Relaxed crystal structures

Ag2HgO2 (P43212), relaxed in PBE:
{"group": "P4_32_12", "cell": {"a": 6.436, "c": 8.352}, "sites": [["Ag", "8b", 0.0008, 0.2456, 0.1225], ["Hg", "4a", 0.7831, 0.7831, 0], ["O", "8b", 0.1329, 0.2515, 0.7362]]}

Ag4Hf3O8 (R-3m), relaxed in PBE:
{"group": "R-3m", "cell": {"a": 6.54, "c": 18.835}, "sites": [["Ag", "3a", 0, 0, 0], ["Ag", "9e", 0.5, 0, 0], ["Hf", "9d", 0.5, 0, 0.5], ["O", "6c", 0, 0, 0.1103], ["O", "18h", 0.5183, 0.4817, 0.1104]]}
